Relaxed crystal structures

BaHoCuS3 (Cmcm), relaxed in HSE06:
{"group": "Cmcm", "cell": {"a": 4.006, "b": 13.524, "c": 10.183}, "sites": [["Ba", "4c", 0, 0.2548, 0.25], ["Ho", "4a", 0, 0, 0], ["Cu", "4c", 0, 0.5307, 0.25], ["S", "4c", 0, 0.9326, 0.25], ["S", "8f", 0, 0.3695, 0.5622]]}

BaHoCuTe3 (Cmcm), relaxed in HSE06:
{"group": "Cmcm", "cell": {"a": 4.427, "b": 14.909, "c": 11.354}, "sites": [["Ba", "4c", 0, 0.2491, 0.25], ["Ho", "4a", 0, 0, 0], ["Cu", "4c", 0, 0.5314, 0.25], ["Te", "4c", 0, 0.9288, 0.25], ["Te", "8f", 0, 0.3646, 0.5599]]}

CsCuThTe3 (Cmcm), relaxed in HSE06:
{"group": "Cmcm", "cell": {"a": 4.477, "b": 17.203, "c": 11.644}, "sites": [["Cs", "4c", 0, 0.2555, 0.25], ["Th", "4a", 0, 0, 0], ["Cu", "4c", 0, 0.5279, 0.25], ["Te", "4c", 0, 0.9376, 0.25], ["Te", "8f", 0, 0.3813, 0.5652]]}

KCuHfSe3 (P21/m), relaxed in HSE06:
{"group": "P2_1/m", "cell": {"a": 8.762, "b": 3.899, "c": 9.545, "beta": 111.33}, "sites": [["K", "2e", 0.2223, 0.25, 0.2588], ["Cu", "2e", 0.0823, 0.25, 0.5981], ["Hf", "2e", 0.6869, 0.25, 0.1659], ["Se", "2e", 0.1175, 0.25, 0.8641], ["Se", "2e", 0.5367, 0.25, 0.8548], ["Se", "2e", 0.7739, 0.25, 0.456]]}

KCuHfS3 (P21/m), relaxed in r2SCAN:
{"group": "P2_1/m", "cell": {"a": 8.431, "b": 3.739, "c": 9.042, "beta": 110.86}, "sites": [["K", "2e", 0.2193, 0.25, 0.2544], ["Cu", "2e", 0.0824, 0.25, 0.5995], ["Hf", "2e", 0.6849, 0.25, 0.1638], ["S", "2e", 0.1213, 0.25, 0.8639], ["S", "2e", 0.5335, 0.25, 0.8525], ["S", "2e", 0.7812, 0.25, 0.4566]]}

NaCuHfSe3 (P21/m), relaxed in r2SCAN:
{"group": "P2_1/m", "cell": {"a": 7.786, "b": 3.824, "c": 9.439, "beta": 107.57}, "sites": [["Na", "2e", 0.2428, 0.25, 0.2876], ["Cu", "2e", 0.082, 0.25, 0.5939], ["Hf", "2e", 0.6908, 0.25, 0.1711], ["Se", "2e", 0.081, 0.25, 0.8492], ["Se", "2e", 0.5662, 0.25, 0.8619], ["Se", "2e", 0.7462, 0.25, 0.4578]]}

CsCuHfS3 (P21/m), relaxed in r2SCAN:
{"group": "P2_1/m", "cell": {"a": 9.037, "b": 3.779, "c": 9.632, "beta": 115.46}, "sites": [["Cs", "2e", 0.2312, 0.25, 0.2613], ["Cu", "2e", 0.0819, 0.25, 0.6023], ["Hf", "2e", 0.685, 0.25, 0.161], ["S", "2e", 0.1332, 0.25, 0.8581], ["S", "2e", 0.5204, 0.25, 0.8592], ["S", "2e", 0.7919, 0.25, 0.4447]]}

KCuZrS3 (P21/m), relaxed in HSE06:
{"group": "P2_1/m", "cell": {"a": 8.487, "b": 3.772, "c": 9.105, "beta": 110.87}, "sites": [["K", "2e", 0.2194, 0.25, 0.2544], ["Cu", "2e", 0.0836, 0.25, 0.6008], ["Zr", "2e", 0.6845, 0.25, 0.1642], ["S", "2e", 0.1235, 0.25, 0.8652], ["S", "2e", 0.5332, 0.25, 0.8524], ["S", "2e", 0.7817, 0.25, 0.4561]]}
